Relaxed surfaces of GeAsCuTe (C2/m)

Miller indices refer to the conventional cell with roughly a = 7.0 Å, b = 12.2 Å, c = 41.5 Å, beta = 93.2°. A slab's termination, or an adsorbate's site, needn't be the most stable one. Unless it was free, the lattice is the bulk crystal's, which may come from another functional.

A (001) slab with CO2H added as an adsorbate (18 As, 1 C, 18 Cu, 18 Ge, 1 H, 2 O and 18 Te atoms), relaxed in r2SCAN with the first 66 atoms held:
76
Lattice="6.9844 0 0 3.4922 6.0602 0 0 0 52.8995" pbc="T T F"
As 4.611 0 5.881
As 8.082 2.03 5.865
As 4.59 4.03 5.865
Ge 6.942 0 6.92
Ge 3.427 2.017 6.913
Ge 6.92 4.043 6.913
As 6.829 0 9.362
As 3.469 2.118 9.357
As 6.961 3.942 9.357
Ge 2.281 0 9.84
Cu 5.746 2.011 9.954
Cu 9.238 4.05 9.954
Te 5.761 2.112 12.548
Te 9.254 3.948 12.548
Te 2.169 0 12.577
Ge 4.642 0 13.488
Cu 8.033 2.02 13.598
Cu 4.541 4.04 13.598
Te 8.111 2.094 16.113
Te 4.619 3.966 16.113
Te 4.467 0 16.222
Ge 6.96 0 17.086
Cu 3.397 2.062 17.187
Cu 6.889 3.998 17.187
Te 6.908 0 19.744
Te 3.415 2.016 19.687
Te 6.907 4.045 19.687
Cu 2.281 0 20.611
Cu 5.733 2.045 20.595
Cu 9.225 4.015 20.595
As 5.749 2.018 22.944
As 9.241 4.043 22.944
As 2.247 0 22.959
Ge 4.583 0 23.958
Ge 8.073 2.028 23.959
Ge 4.58 4.033 23.959
Ge 4.579 0 26.442
Ge 8.074 2.028 26.441
Ge 4.582 4.033 26.441
As 6.916 0 27.441
As 3.414 2.018 27.456
As 6.906 4.043 27.456
Cu 6.881 0 29.788
Cu 3.429 2.045 29.804
Cu 6.922 4.015 29.804
Te 2.254 0 30.656
Te 5.748 2.016 30.713
Te 9.24 4.045 30.713
Cu 5.765 2.062 33.213
Cu 9.258 3.998 33.213
Ge 2.202 0 33.313
Te 4.696 0 34.177
Te 8.035 2.094 34.287
Te 4.543 3.966 34.287
Cu 8.114 2.02 36.802
Cu 4.621 4.04 36.802
Ge 4.521 0 36.912
Te 0.009 0 37.822
Te 3.401 2.112 37.852
Te 6.893 3.948 37.852
Cu 3.417 2.011 40.445
Cu 6.909 4.05 40.445
Ge 6.882 0 40.559
As 2.334 0 41.038
As 5.693 2.118 41.042
As 9.186 3.942 41.042
Ge 5.879 2.164 43.443
Ge 2.386 3.896 43.443
Ge 2.112 0 43.452
As 4.588 0 44.121
As 8.12 2.041 44.61
As 4.628 4.02 44.61
C 4.501 0 46.117
O 5.748 0 46.619
O 3.497 0 46.771
H 5.676 0 47.588

A (001) slab with CO2H added as an adsorbate (18 As, 1 C, 18 Cu, 18 Ge, 1 H, 2 O and 18 Te atoms), relaxed in r2SCAN with the first 66 atoms held:
76
Lattice="6.9844 0 0 3.4922 6.0602 0 0 0 52.8995" pbc="T T F"
As 4.611 0 5.881
As 8.082 2.03 5.865
As 4.59 4.03 5.865
Ge 6.942 0 6.92
Ge 3.427 2.017 6.913
Ge 6.92 4.043 6.913
As 6.829 0 9.362
As 3.469 2.118 9.357
As 6.961 3.942 9.357
Ge 2.281 0 9.84
Cu 5.746 2.011 9.954
Cu 9.238 4.05 9.954
Te 5.761 2.112 12.548
Te 9.254 3.948 12.548
Te 2.169 0 12.577
Ge 4.642 0 13.488
Cu 8.033 2.02 13.598
Cu 4.541 4.04 13.598
Te 8.111 2.094 16.113
Te 4.619 3.966 16.113
Te 4.467 0 16.222
Ge 6.96 0 17.086
Cu 3.397 2.062 17.187
Cu 6.889 3.998 17.187
Te 6.908 0 19.744
Te 3.415 2.016 19.687
Te 6.907 4.045 19.687
Cu 2.281 0 20.611
Cu 5.733 2.045 20.595
Cu 9.225 4.015 20.595
As 5.749 2.018 22.944
As 9.241 4.043 22.944
As 2.247 0 22.959
Ge 4.583 0 23.958
Ge 8.073 2.028 23.959
Ge 4.58 4.033 23.959
Ge 4.579 0 26.442
Ge 8.074 2.028 26.441
Ge 4.582 4.033 26.441
As 6.916 0 27.441
As 3.414 2.018 27.456
As 6.906 4.043 27.456
Cu 6.881 0 29.788
Cu 3.429 2.045 29.804
Cu 6.922 4.015 29.804
Te 2.254 0 30.656
Te 5.748 2.016 30.713
Te 9.24 4.045 30.713
Cu 5.765 2.062 33.213
Cu 9.258 3.998 33.213
Ge 2.202 0 33.313
Te 4.696 0 34.177
Te 8.035 2.094 34.287
Te 4.543 3.966 34.287
Cu 8.114 2.02 36.802
Cu 4.621 4.04 36.802
Ge 4.521 0 36.912
Te 0.009 0 37.822
Te 3.401 2.112 37.852
Te 6.893 3.948 37.852
Cu 3.417 2.011 40.445
Cu 6.909 4.05 40.445
Ge 6.882 0 40.559
As 2.334 0 41.038
As 5.693 2.118 41.042
As 9.186 3.942 41.042
Ge 2.126 0.001 43.443
Ge 5.911 2.178 43.447
Ge 2.419 3.884 43.448
As 4.608 0.001 44.095
As 8.154 2.042 44.61
As 4.662 4.019 44.61
O 4.212 0.003 45.937
O 6.415 0.001 46.396
C 5.26 0.003 46.745
H 4.935 0.005 47.795

A (001) slab (18 As, 18 Cu, 18 Ge and 18 Te atoms), relaxed in r2SCAN with the first 66 atoms held:
72
Lattice="6.9844 0 0 3.4922 6.0602 0 0 0 52.8995" pbc="T T F"
As 4.611 0 5.881
As 8.082 2.03 5.865
As 4.59 4.03 5.865
Ge 6.942 0 6.92
Ge 3.427 2.017 6.913
Ge 6.92 4.043 6.913
As 6.829 0 9.362
As 3.469 2.118 9.357
As 6.961 3.942 9.357
Ge 2.281 0 9.84
Cu 5.746 2.011 9.954
Cu 9.238 4.05 9.954
Te 5.761 2.112 12.548
Te 9.254 3.948 12.548
Te 2.169 0 12.577
Ge 4.642 0 13.488
Cu 8.033 2.02 13.598
Cu 4.541 4.04 13.598
Te 8.111 2.094 16.113
Te 4.619 3.966 16.113
Te 4.467 0 16.222
Ge 6.96 0 17.086
Cu 3.397 2.062 17.187
Cu 6.889 3.998 17.187
Te 6.908 0 19.744
Te 3.415 2.016 19.687
Te 6.907 4.045 19.687
Cu 2.281 0 20.611
Cu 5.733 2.045 20.595
Cu 9.225 4.015 20.595
As 5.749 2.018 22.944
As 9.241 4.043 22.944
As 2.247 0 22.959
Ge 4.583 0 23.958
Ge 8.073 2.028 23.959
Ge 4.58 4.033 23.959
Ge 4.579 0 26.442
Ge 8.074 2.028 26.441
Ge 4.582 4.033 26.441
As 6.916 0 27.441
As 3.414 2.018 27.456
As 6.906 4.043 27.456
Cu 6.881 0 29.788
Cu 3.429 2.045 29.804
Cu 6.922 4.015 29.804
Te 2.254 0 30.656
Te 5.748 2.016 30.713
Te 9.24 4.045 30.713
Cu 5.765 2.062 33.213
Cu 9.258 3.998 33.213
Ge 2.202 0 33.313
Te 4.696 0 34.177
Te 8.035 2.094 34.287
Te 4.543 3.966 34.287
Cu 8.114 2.02 36.802
Cu 4.621 4.04 36.802
Ge 4.521 0 36.912
Te 0.009 0 37.822
Te 3.401 2.112 37.852
Te 6.893 3.948 37.852
Cu 3.417 2.011 40.445
Cu 6.909 4.05 40.445
Ge 6.882 0 40.559
As 2.334 0 41.038
As 5.693 2.118 41.042
As 9.186 3.942 41.042
Ge 2.229 0 43.483
Ge 5.746 2.018 43.488
Ge 9.238 4.043 43.488
As 4.56 0 44.518
As 8.073 2.03 44.536
As 4.581 4.03 44.536
